Relaxed structures from a DFT study of these cases:
- an O vacancy near the interface of amorphous Al2O3 on amorphous In3GaZn2O8
- an O vacancy with 2 N in place of 2 O beside it near the interface of amorphous Al2O3 on amorphous In3GaZn2O8

They can include metastable forms and reference structures, such as a clean host or a free molecule. Learned potentials proposed many of the starting structures, and made any amorphous part.

A periodic cell (Al52Ga10In30N2O155Zn20, charge +2), relaxed in r2SCAN:
269
Lattice="11 0 0 0 11 0 0 0 26.1985" pbc="T T T"
O 7.539 9.48 0.24
O 0.329 10.068 0.204
In 8.231 3.519 0.407
In 2.556 3.737 0.633
O 5.536 7.161 0.608
Zn 6.938 0.244 0.795
Zn 3.606 0.327 0.758
O 9.229 5.176 1.01
Ga 5.729 5.275 1.036
O 5.988 3.192 1.147
In 3.461 7.443 1.09
In 9.394 9.106 1.069
O 1.31 7.73 1.159
O 3.854 5.208 1.411
In 0.09 6.025 1.416
Zn 0.048 2.428 1.615
O 9.184 2.229 1.705
O 3.273 9.663 1.722
O 3.301 2.028 1.901
Zn 1.338 9.71 1.942
O 1.045 3.972 2.275
O 5.849 0.105 2.422
O 9.435 7.491 2.405
O 0.862 0.786 2.545
O 8.852 10.516 2.567
Zn 8.455 5.728 2.705
In 5.336 2.119 2.781
O 6.522 5.622 2.752
O 3.947 7.244 3.155
Ga 2.339 1.528 3.446
Zn 4.112 5.168 3.401
Ga 10.329 0.099 3.483
Zn 8.876 2.723 3.524
In 4.293 9.446 3.539
O 0.555 6.502 3.625
O 0.234 9.434 3.616
O 7.167 1.961 3.93
O 9.438 4.5 4.013
Ga 10.184 7.737 4.109
In 7.265 10.685 4.119
O 4.695 3.509 4.217
Zn 2.309 7.106 4.25
O 6.147 8.915 4.222
O 3.533 0.349 4.259
In 0.637 4.424 4.319
In 6.393 6.871 4.55
O 10.053 1.494 4.609
O 2.642 5.28 4.822
O 1.771 2.556 4.873
O 8.526 7.109 5.007
O 2.956 8.689 5.195
Zn 1.19 9.467 5.326
In 6.333 2.851 5.622
O 8.823 10.143 5.567
O 6.842 4.961 5.685
O 10.834 8.097 5.902
Zn 4.307 0.478 6.009
O 6.342 0.485 5.968
In 8.944 5.002 6.043
In 3.176 3.838 6.122
O 0.086 4.79 6.341
O 5.183 6.917 6.282
In 9.148 1.021 6.452
Zn 1.192 1.531 6.471
O 4.532 2.34 6.615
O 8.167 2.937 6.759
In 8.844 8.392 6.813
O 1.295 10.608 6.821
Zn 0.374 6.545 7.039
In 3.859 8.224 7.078
Zn 5.861 5.445 7.311
O 10.671 1.718 7.599
O 4.296 10.284 7.596
O 2.123 2.83 7.694
O 9.345 6.435 7.654
O 1.756 7.748 7.859
O 7.154 8.754 7.994
In 6.411 10.757 7.975
O 4.175 4.685 8.075
Ga 0.886 9.456 8.157
O 8.324 0.54 8.367
In 4 2.529 8.674
In 7.784 2.747 8.845
O 10.141 9.178 8.808
O 5.936 1.678 8.936
O 6.832 4.81 8.944
In 0.391 3.019 8.98
Zn 8.655 5.579 9.242
O 4.334 7.989 9.196
O 9.498 3.834 9.652
Zn 2.26 7.504 9.784
In 6.511 8.096 9.848
O 1.74 9.695 9.793
In 3.854 10.104 9.752
O 3.204 1.109 10.025
In 4.818 5.204 10.025
In 9.289 0.026 10.103
O 5.97 10.124 10.243
Ga 10.129 8.035 10.338
O 1.747 3.652 10.43
O 8.473 7.171 10.425
O 10.786 1.411 10.479
O 0.519 6.896 10.6
Zn 1.426 0.434 10.683
O 4.64 3.249 10.707
O 7.978 1.651 10.865
Zn 6.013 1.775 10.947
O 3.184 6.291 11.02
O 5.983 6.491 11.205
Ga 3.009 2.655 11.515
O 9.837 9.492 11.533
In 9.467 2.841 11.734
In 1.447 5.282 11.758
O 3.606 9.451 11.895
Zn 7.822 6.309 12.135
Zn 5.452 10.304 12.25
In 4.421 7.447 12.317
O 2.078 1.252 12.352
O 5.259 1.154 12.632
O 10.729 4.315 12.55
O 3.005 4.064 12.743
N 8.241 4.454 12.656
O 6.121 8.62 12.758
Ga 9.894 8.891 13.303
O 10.05 1.497 13.372
O 8.601 7.551 13.508
In 2.44 9.475 13.618
Ga 0.867 1.407 13.686
O 0.61 8.301 13.685
O 3.317 7.527 14.014
Ga 6.019 1.428 14.25
Al 0.04 4.271 14.289
O 1.222 5.554 14.271
N 7.48 2.536 14.505
Al 7.992 4.267 14.476
Zn 3.161 4.531 14.48
In 7.087 8.656 14.559
O 1.273 10.892 14.604
O 1.02 2.893 14.754
O 9.334 9.899 14.816
O 6.422 10.647 14.838
Al 0.847 7.105 14.983
In 9.094 1.133 15.232
O 9.572 4.593 15.247
O 7.254 5.623 15.382
O 3.111 9.421 15.689
O 4.012 5.766 15.831
O 10.29 7.294 15.837
Al 3.646 7.671 15.859
O 5.625 7.683 15.903
O 5.219 1.572 16.006
Al 8.84 6.297 16.147
O 2.969 3.584 16.317
O 1.946 6.991 16.332
Al 9.808 8.977 16.3
Al 1.861 10.526 16.295
Al 5.713 5.847 16.374
Al 6.178 0.139 16.556
Al 1.216 2.664 16.584
O 8.141 8.181 16.594
O 10.38 2.144 16.665
Al 2.302 5.268 16.777
O 7.927 0.372 16.881
O 2.073 1.161 16.869
O 0.295 9.753 16.939
Al 4.496 2.889 16.98
O 0.638 4.387 17.023
O 5.703 4.186 17.175
Al 9.797 3.723 17.333
O 5.509 9.787 17.412
Al 6.514 8.216 17.496
O 8.861 5.279 17.605
O 8.045 2.957 17.755
O 3.885 7.744 17.878
O 6.553 6.398 17.961
Al 7.23 4.501 18.106
O 2.598 10.265 18.192
Al 7.95 1.328 18.379
Al 4.082 9.398 18.368
O 4.153 2.09 18.481
O 2.539 5.333 18.503
Al 2.514 1.15 18.731
O 1.407 2.627 18.743
Al 0.827 9.657 18.683
O 6.424 0.683 19.039
Al 2.702 7.003 18.98
Al 1.09 4.418 19.148
O 10.19 3.555 19.151
O 1.323 8.048 19.183
O 6.829 8.553 19.229
O 10.135 9.145 19.263
O 9.323 0.959 19.407
O 0.799 0.269 19.525
Al 10.872 1.915 19.529
O 0.026 5.813 19.45
Al 7.188 6.826 19.723
O 7.464 4.785 19.862
Al 9.41 5.09 19.94
Al 10.641 7.491 19.928
Al 5.051 1.594 19.967
O 8.899 6.859 20.05
O 4.512 9.384 20.138
Al 6.351 9.991 20.293
Al 9.457 10.402 20.264
O 3.325 0.913 20.406
O 3.405 6.822 20.578
O 1.811 4.343 20.913
O 5.898 6.424 20.882
O 5.905 2.866 20.961
O 7.941 10.258 21.046
O 5.57 0.4 21.326
O 0.433 1.952 21.252
Al 6.102 4.665 21.331
Al 4.799 7.79 21.331
Al 0.94 0.237 21.467
O 2.047 9.855 21.524
Al 3.766 10.509 21.479
O 9.819 4.67 21.615
O 0.117 7.477 21.637
Al 2.917 5.529 21.663
O 10.393 10.45 21.729
O 6.154 8.823 21.943
Al 1.345 3.128 22.11
O 4.336 4.596 22.201
Al 6.501 1.699 22.303
Al 1.671 8.195 22.394
Al 0.077 5.793 22.528
O 3.596 8.329 22.593
Al 7.534 9.612 22.647
O 8.159 2.318 22.684
O 7.156 4.878 22.825
O 1.855 6.341 22.811
O 2.739 2.445 23.008
Al 8.802 4.135 22.973
O 0.605 4.082 23.34
O 3.972 10.955 23.272
O 1.001 0.459 23.411
Al 10.419 10.025 23.426
O 6.986 0.106 23.538
Al 4.124 3.421 23.513
O 8.948 8.925 23.462
O 5.567 2.407 23.677
O 9.763 5.901 23.756
Al 2.634 0.885 23.874
O 0.718 8.845 23.861
O 4.963 6.454 24.046
Al 6.51 5.777 24.23
Al 4.098 7.918 24.218
Al 8.553 1.557 24.263
Al 5.386 10.812 24.344
Al 9.197 7.398 24.412
O 9.818 0.345 24.564
O 9.322 3.371 24.603
O 7.505 7.132 24.837
O 5.339 9.109 24.818
Al 0.049 3.86 24.974
O 3.987 3.393 25.295
O 2.769 8.038 25.346
Al 0.515 0.609 25.363
O 2.332 0.605 25.546
O 7.441 1.792 25.642
Al 5.666 2.591 25.582
O 6.556 4.614 25.568
Al 0.979 8.411 25.62
O 5.169 0.771 25.826
O 10.227 7.77 25.79
Al 6.505 8.224 25.827
O 0.455 2.338 25.858
O 1 4.962 25.973

A periodic cell (Al52Ga10In30N2O155Zn20, charge +2), relaxed in r2SCAN:
269
Lattice="11 0 0 0 11 0 0 0 26.1985" pbc="T T T"
O 7.541 9.481 0.25
O 0.33 10.098 0.194
In 8.235 3.528 0.362
O 5.541 7.135 0.617
In 2.574 3.638 0.709
Zn 3.634 0.281 0.751
Zn 6.909 0.252 0.761
Ga 5.714 5.245 1.038
O 9.161 5.216 0.988
O 5.979 3.193 1.147
In 3.47 7.428 1.102
In 9.414 9.206 1.063
O 1.333 7.803 1.159
In 10.937 6.246 1.262
O 3.837 5.173 1.437
Zn 0.034 2.24 1.612
O 9.174 2.264 1.673
O 3.309 9.618 1.711
O 3.373 1.923 1.888
Zn 1.372 9.793 1.954
O 5.848 0.096 2.409
O 9.418 7.532 2.361
O 0.841 0.667 2.626
O 1.321 3.392 2.554
O 8.874 10.578 2.564
Zn 8.444 5.711 2.71
In 5.332 2.108 2.777
O 6.514 5.593 2.755
O 3.985 7.21 3.165
Ga 2.238 1.687 3.439
Zn 4.107 5.133 3.431
Zn 8.88 2.737 3.487
O 0.559 6.402 3.5
In 4.293 9.476 3.545
Ga 10.297 0.024 3.645
O 0.223 9.355 3.602
O 7.181 1.986 3.904
O 9.453 4.507 3.985
Ga 10.242 7.678 4.049
In 7.265 10.705 4.048
O 3.39 0.328 4.247
Zn 2.295 7.054 4.167
O 6.161 8.922 4.203
O 4.662 3.46 4.253
In 0.636 4.354 4.324
In 6.387 6.875 4.495
O 10.125 1.591 4.601
O 2.618 5.258 4.849
O 8.562 7.113 4.949
O 1.787 2.5 5.095
O 2.956 8.618 5.157
Zn 1.254 9.494 5.239
O 8.966 10.258 5.408
In 6.313 2.822 5.609
O 6.864 4.925 5.629
O 6.201 0.496 5.795
O 10.917 8.057 5.865
Zn 4.163 0.479 5.979
In 8.94 5.024 6.018
In 3.158 3.829 6.188
O 5.234 6.855 6.247
O 0.046 4.771 6.319
In 9.298 1.121 6.441
Zn 1.284 1.522 6.74
O 4.507 2.295 6.7
In 8.937 8.453 6.664
O 8.195 2.938 6.755
O 1.351 10.582 6.777
Zn 0.38 6.5 7.047
In 3.833 8.072 7.006
Zn 5.944 5.402 7.291
O 4.34 10.105 7.545
O 9.349 6.496 7.639
O 7.167 8.847 7.662
In 6.41 10.822 7.739
O 2.098 2.938 7.885
O 1.82 7.641 7.873
O 10.716 1.495 7.958
O 4.199 4.698 7.997
Ga 0.967 9.371 8.064
O 8.316 0.483 8.174
O 10.171 9.233 8.662
In 4.086 2.578 8.779
In 7.806 2.779 8.845
O 6.918 4.819 8.892
O 5.996 1.611 8.972
O 4.545 7.612 9.129
Zn 8.727 5.573 9.224
In 0.516 3.003 9.273
In 6.532 8.133 9.44
In 9.755 0.205 9.678
O 9.554 3.828 9.695
O 1.779 9.579 9.711
In 3.84 10.076 9.653
O 3.224 1.016 9.777
In 4.503 5.541 9.887
Zn 2.045 7.64 9.954
O 8.247 7.296 10.306
Ga 9.909 8.202 10.251
O 5.895 9.98 10.272
O 0.2 6.944 10.407
O 8.232 1.466 10.62
O 0.123 1.4 10.694
O 4.592 3.501 10.661
O 1.815 3.969 10.694
Zn 6.361 0.972 10.799
Zn 1.88 0.556 11.053
O 2.942 6.442 11.173
O 9.79 9.63 11.412
O 5.889 5.887 11.552
In 0.956 5.56 11.744
O 3.281 9.981 11.84
In 9.387 2.647 11.858
Ga 3.131 3.284 11.875
Zn 7.306 7.102 12.092
Zn 5.893 3.925 12.174
Zn 5.186 9.963 12.329
O 5.499 0.899 12.499
O 2.355 1.774 12.538
O 10.524 4.215 12.496
In 4.266 6.444 12.914
O 5.774 8.226 12.893
N 7.596 3.413 12.959
O 4.114 4.32 13.088
Ga 9.877 9.131 13.221
O 10.152 1.409 13.408
O 8.514 7.824 13.381
O 0.56 8.454 13.604
In 2.449 9.491 13.639
Ga 0.977 1.568 13.724
O 0.979 5.738 13.874
O 3.143 7.578 14.106
Ga 5.997 1.331 14.186
Al 10.954 4.36 14.193
N 7.453 2.513 14.327
O 1.372 0.015 14.571
Al 7.855 4.286 14.557
In 6.988 8.634 14.609
O 0.954 3.061 14.768
Al 0.854 7.177 14.844
O 9.346 9.994 14.816
O 6.33 10.58 14.842
O 9.473 4.734 15.081
In 9.139 1.161 15.246
O 7.184 5.725 15.322
O 10.263 7.345 15.697
O 3.069 9.445 15.736
O 5.216 1.584 15.932
O 4.023 5.885 15.963
Al 3.557 7.686 15.963
O 5.614 7.753 15.974
Al 8.863 6.311 16.087
Al 9.813 8.999 16.244
O 1.844 6.92 16.256
Al 1.836 10.586 16.292
O 2.933 3.561 16.437
Al 5.687 5.899 16.429
Al 6.131 0.157 16.543
Al 1.239 2.761 16.568
O 8.152 8.215 16.59
O 10.353 2.19 16.656
Al 2.449 5.253 16.683
O 7.87 0.438 16.843
O 1.989 1.204 16.895
Al 4.487 2.916 16.921
O 0.281 9.781 16.925
O 5.741 4.197 17.144
O 0.576 4.403 17.092
Al 9.805 3.721 17.427
O 8.836 5.276 17.525
Al 6.536 8.262 17.526
O 5.5 9.832 17.465
O 8.042 2.972 17.799
O 3.798 7.814 17.895
O 6.557 6.429 17.992
Al 7.234 4.52 18.119
O 2.574 10.325 18.214
Al 7.947 1.335 18.379
O 4.201 2.06 18.429
Al 4.052 9.451 18.392
O 2.529 5.374 18.464
Al 2.519 1.206 18.719
Al 0.806 9.692 18.683
O 1.402 2.652 18.826
Al 2.659 7.019 18.987
O 6.453 0.679 19.09
Al 1.092 4.463 19.089
O 10.158 3.571 19.22
O 1.3 8.085 19.198
O 6.85 8.582 19.255
O 10.117 9.16 19.269
O 9.323 0.977 19.407
O 0.009 5.834 19.47
O 0.768 0.279 19.575
Al 10.876 1.942 19.584
Al 7.198 6.85 19.744
Al 5.06 1.616 19.948
O 7.481 4.816 19.878
Al 10.639 7.516 19.949
Al 9.424 5.106 20.022
O 8.902 6.874 20.11
O 4.52 9.419 20.153
Al 6.367 10.038 20.294
Al 9.468 10.427 20.271
O 3.341 0.954 20.396
O 3.394 6.853 20.578
O 5.902 2.902 20.945
O 1.792 4.391 20.935
O 5.895 6.451 20.893
O 7.955 10.279 21.067
O 5.574 0.436 21.349
O 0.416 1.97 21.312
Al 6.101 4.696 21.336
Al 4.796 7.826 21.323
Al 0.936 0.253 21.488
Al 3.777 10.558 21.475
O 2.068 9.889 21.552
O 9.85 4.671 21.685
Al 2.92 5.557 21.669
O 0.141 7.487 21.659
O 10.396 10.45 21.746
O 6.152 8.849 21.961
Al 1.35 3.162 22.127
O 4.339 4.619 22.21
Al 6.482 1.749 22.283
Al 1.696 8.213 22.403
Al 0.115 5.806 22.577
O 3.607 8.331 22.606
Al 7.547 9.611 22.65
O 8.15 2.315 22.687
O 7.175 4.886 22.827
O 1.882 6.366 22.847
O 2.753 2.445 22.997
Al 8.8 4.096 22.992
O 3.99 10.96 23.276
O 1.01 0.473 23.434
O 0.674 4.106 23.417
Al 10.414 10.009 23.427
Al 4.114 3.442 23.521
O 8.951 8.911 23.477
O 7.025 0.107 23.571
O 5.566 2.434 23.674
O 9.828 5.919 23.824
Al 2.656 0.894 23.878
O 0.732 8.864 23.874
O 4.976 6.447 24.069
Al 8.492 1.471 24.241
Al 6.522 5.773 24.236
Al 4.114 7.912 24.221
Al 5.402 10.796 24.337
Al 9.21 7.4 24.436
O 9.808 0.323 24.558
O 9.338 3.366 24.609
O 5.357 9.1 24.829
O 7.523 7.116 24.864
Al 0.056 3.84 25.024
Al 0.53 0.605 25.317
O 3.967 3.383 25.305
O 2.789 8.035 25.351
O 2.351 0.581 25.546
O 7.433 1.791 25.64
Al 5.658 2.599 25.576
O 6.539 4.59 25.554
Al 1.026 8.476 25.624
O 5.179 0.766 25.808
O 10.255 7.783 25.818
Al 6.513 8.208 25.847
O 0.469 2.302 25.869
O 0.938 4.861 26.193

A periodic cell (Al52Ga10In30N2O155Zn20, charge +3, net moment 1 μB), relaxed in r2SCAN:
269
Lattice="11 0 0 0 11 0 0 0 26.1985" pbc="T T T"
O 0.368 10.114 0.203
In 8.27 3.51 0.298
O 7.536 9.45 0.262
In 2.551 3.754 0.612
O 5.569 7.117 0.618
Zn 6.874 0.189 0.82
Zn 3.566 0.36 0.766
O 9.264 5.142 1.034
Ga 5.737 5.232 1.051
In 3.496 7.446 1.097
In 9.405 9.155 1.107
O 5.975 3.171 1.152
O 1.349 7.757 1.187
O 3.859 5.205 1.42
In 0.121 6.053 1.432
Zn 0.082 2.456 1.586
O 9.203 2.327 1.729
O 3.284 9.688 1.722
O 3.303 2.058 1.907
Zn 1.347 9.737 1.945
O 1.044 4 2.288
O 9.418 7.504 2.419
O 5.842 0.106 2.467
O 0.86 0.824 2.557
O 8.858 10.612 2.551
Zn 8.456 5.732 2.703
In 5.329 2.132 2.805
O 6.53 5.605 2.77
O 3.983 7.265 3.163
Ga 2.346 1.559 3.447
Zn 4.113 5.181 3.402
Ga 10.341 0.135 3.512
In 4.317 9.489 3.53
Zn 8.875 2.765 3.552
O 0.562 6.531 3.632
O 0.217 9.46 3.606
O 7.172 1.99 3.936
O 9.44 4.534 4.032
Ga 10.175 7.746 4.118
In 7.273 10.714 4.142
O 4.701 3.532 4.241
Zn 2.329 7.132 4.238
O 3.565 0.401 4.258
In 0.642 4.454 4.333
O 6.154 8.944 4.259
In 6.389 6.889 4.545
O 10.056 1.537 4.63
O 2.644 5.307 4.821
O 1.781 2.584 4.874
O 8.518 7.136 5.024
O 2.964 8.73 5.173
Zn 1.19 9.471 5.311
In 6.357 2.878 5.642
O 8.852 10.175 5.553
O 6.847 4.986 5.709
O 10.834 8.122 5.897
Zn 4.332 0.52 6.013
O 6.384 0.535 5.994
In 3.209 3.857 6.098
In 8.951 5.047 6.063
O 5.162 6.925 6.273
O 0.092 4.82 6.359
In 9.14 1.042 6.468
Zn 1.202 1.558 6.451
O 4.556 2.371 6.64
O 8.201 2.973 6.778
In 8.848 8.43 6.819
O 1.295 10.642 6.783
Zn 0.387 6.583 7.048
In 3.874 8.279 7.061
Zn 5.855 5.477 7.318
O 10.705 1.694 7.606
O 4.306 10.335 7.594
O 2.126 2.851 7.66
O 9.358 6.483 7.661
O 1.768 7.81 7.834
O 7.143 8.802 7.973
In 6.42 10.812 8.004
O 4.182 4.71 8.091
Ga 0.89 9.511 8.148
O 8.343 0.59 8.399
In 3.993 2.57 8.694
O 10.148 9.242 8.799
In 7.794 2.798 8.863
O 6.849 4.853 8.94
O 5.944 1.73 8.952
In 0.402 3.054 8.956
O 4.332 8.049 9.177
Zn 8.668 5.642 9.255
O 9.535 3.899 9.636
Zn 2.296 7.561 9.752
In 6.51 8.142 9.83
O 1.745 9.755 9.779
In 3.861 10.145 9.758
O 3.223 1.147 10.046
In 4.849 5.224 10.039
In 9.301 0.098 10.158
O 1.828 3.662 10.344
Ga 10.153 8.1 10.324
O 5.979 10.165 10.253
O 8.488 7.256 10.404
O 10.802 1.49 10.487
O 0.537 6.938 10.528
Zn 1.431 0.484 10.683
O 4.658 3.283 10.75
O 8.002 1.736 10.881
Zn 6.033 1.815 10.959
O 3.206 6.328 10.99
O 5.991 6.549 11.181
Ga 3.017 2.684 11.537
In 1.463 5.292 11.608
O 9.889 9.534 11.557
In 9.489 2.978 11.732
O 3.604 9.466 11.9
Zn 7.852 6.426 12.125
In 4.427 7.463 12.328
Zn 5.45 10.316 12.264
O 2.06 1.294 12.364
N 8.083 4.526 12.537
O 5.291 1.177 12.639
O 10.878 4.354 12.567
O 2.941 4.114 12.747
O 6.12 8.634 12.778
Ga 9.915 8.907 13.332
O 9.982 1.545 13.366
O 8.611 7.59 13.533
In 2.415 9.449 13.613
Ga 0.81 1.402 13.672
O 0.605 8.219 13.705
O 3.299 7.508 14.017
Ga 6.025 1.412 14.266
Al 0.075 4.275 14.303
Al 7.92 4.303 14.368
Zn 3.231 4.577 14.467
N 7.528 2.503 14.614
In 7.078 8.648 14.587
O 1.212 10.863 14.574
O 1.287 5.457 14.732
O 0.927 2.833 14.803
O 9.359 9.911 14.846
O 6.42 10.647 14.84
O 9.524 4.715 15.038
Al 0.837 7.126 15.09
In 9.133 1.088 15.294
O 7.193 5.608 15.346
O 3.112 9.448 15.663
O 3.986 5.776 15.832
O 10.263 7.292 15.899
Al 3.647 7.691 15.874
O 5.604 7.685 15.911
O 5.235 1.596 16.003
Al 8.854 6.201 16.058
O 2.915 3.574 16.311
Al 9.763 8.969 16.346
Al 1.827 10.51 16.275
Al 5.685 5.845 16.382
O 1.951 7.111 16.434
Al 6.165 0.131 16.551
Al 1.18 2.638 16.613
O 8.092 8.222 16.589
O 10.336 2.103 16.741
Al 2.159 5.28 16.666
O 7.903 0.341 16.921
O 2.042 1.132 16.873
Al 4.445 2.898 16.979
O 0.273 9.744 16.951
O 0.539 4.329 17.123
O 5.678 4.178 17.175
O 5.493 9.799 17.425
Al 9.751 3.637 17.478
O 8.825 5.197 17.525
Al 6.488 8.214 17.505
O 7.998 2.905 17.845
O 3.931 7.749 17.89
O 6.553 6.383 17.965
Al 7.206 4.479 18.108
O 2.583 10.237 18.202
Al 7.927 1.268 18.432
O 2.486 5.322 18.415
Al 4.081 9.399 18.394
O 4.139 2.05 18.467
Al 2.495 1.111 18.73
Al 0.82 9.624 18.688
O 1.375 2.578 18.763
Al 2.696 6.978 18.907
O 6.412 0.624 19.118
Al 1.089 4.389 19.115
O 1.31 8.01 19.193
O 6.822 8.54 19.242
O 10.138 3.507 19.264
O 10.124 9.105 19.272
O 9.312 0.909 19.449
O 0.005 5.755 19.523
O 0.789 0.225 19.559
Al 10.861 1.868 19.576
Al 7.186 6.812 19.715
O 7.463 4.769 19.872
Al 10.641 7.455 19.929
Al 5.024 1.561 19.959
Al 9.391 5.055 20.046
O 8.896 6.831 20.074
O 4.513 9.377 20.162
Al 6.354 9.976 20.317
Al 9.455 10.35 20.294
O 3.325 0.88 20.407
O 3.419 6.791 20.513
O 5.881 2.854 20.936
O 1.841 4.29 20.871
O 5.904 6.41 20.887
O 7.943 10.213 21.091
O 0.43 1.914 21.292
Al 6.082 4.659 21.317
Al 4.789 7.77 21.303
O 5.551 0.381 21.385
Al 0.936 0.2 21.488
Al 3.768 10.49 21.505
Al 2.932 5.497 21.591
O 2.058 9.832 21.558
O 9.752 4.672 21.74
O 0.124 7.444 21.652
O 10.402 10.393 21.753
O 6.141 8.789 21.961
Al 1.386 3.097 22.095
O 4.337 4.576 22.186
Al 6.426 1.712 22.265
Al 1.695 8.176 22.41
Al 0.11 5.755 22.582
O 3.607 8.271 22.595
O 8.117 2.161 22.694
O 1.885 6.321 22.747
Al 7.547 9.512 22.667
O 7.141 4.79 22.819
Al 8.703 3.892 22.93
O 2.775 2.4 22.982
O 0.685 4.071 23.324
O 3.955 10.902 23.317
O 0.993 0.424 23.447
Al 4.124 3.414 23.515
O 8.979 8.863 23.478
Al 10.446 9.978 23.452
O 7.018 10.992 23.633
O 5.564 2.377 23.683
Al 2.631 0.875 23.892
O 0.74 8.8 23.881
O 10.073 5.959 23.98
O 4.995 6.396 24.067
Al 8.352 1.23 24.236
Al 6.545 5.726 24.231
Al 4.118 7.856 24.218
Al 5.368 10.739 24.377
Al 9.273 7.383 24.486
O 9.791 0.277 24.576
O 9.284 3.479 24.57
O 7.56 7.071 24.842
O 5.36 9.04 24.828
Al 10.989 4.025 24.926
O 3.994 3.389 25.292
Al 0.482 0.677 25.354
O 2.794 8.016 25.352
O 2.306 0.733 25.574
Al 5.653 2.567 25.6
O 6.57 4.57 25.573
O 7.433 1.74 25.666
Al 1.007 8.428 25.651
O 5.156 0.735 25.837
O 0.355 2.416 25.824
Al 6.542 8.165 25.831
O 10.239 7.829 25.884
O 1.032 5.005 25.986
